Relaxed structures from a DFT study of the gas-phase oxidative addition Pt(CH3)2(CO) + SiH4 → PtH(SiH3)(CH3)2(CO)

They can include metastable forms and fragments. Learned potentials proposed many of the starting structures.

A free molecule (3 C, 10 H, 1 O, 1 Pt and 1 Si atoms, singlet), relaxed in ωB97X-D3(BJ):
16
pbc="F F F"
Pt -0.149 0.178 0.493
C 0.556 -1.561 1.405
H 1.224 -1.245 2.226
H 1.149 -2.166 0.705
H -0.233 -2.194 1.838
C 1.583 0.072 -0.649
H 1.716 0.91 -1.352
H 1.608 -0.867 -1.224
H 2.449 0.067 0.033
C -1.73 0.155 1.629
O -2.653 0.11 2.286
H -0.419 1.738 -0.043
Si -1.106 1.155 -1.493
H -1.106 -0.126 -2.244
H -0.38 2.164 -2.302
H -2.509 1.607 -1.307
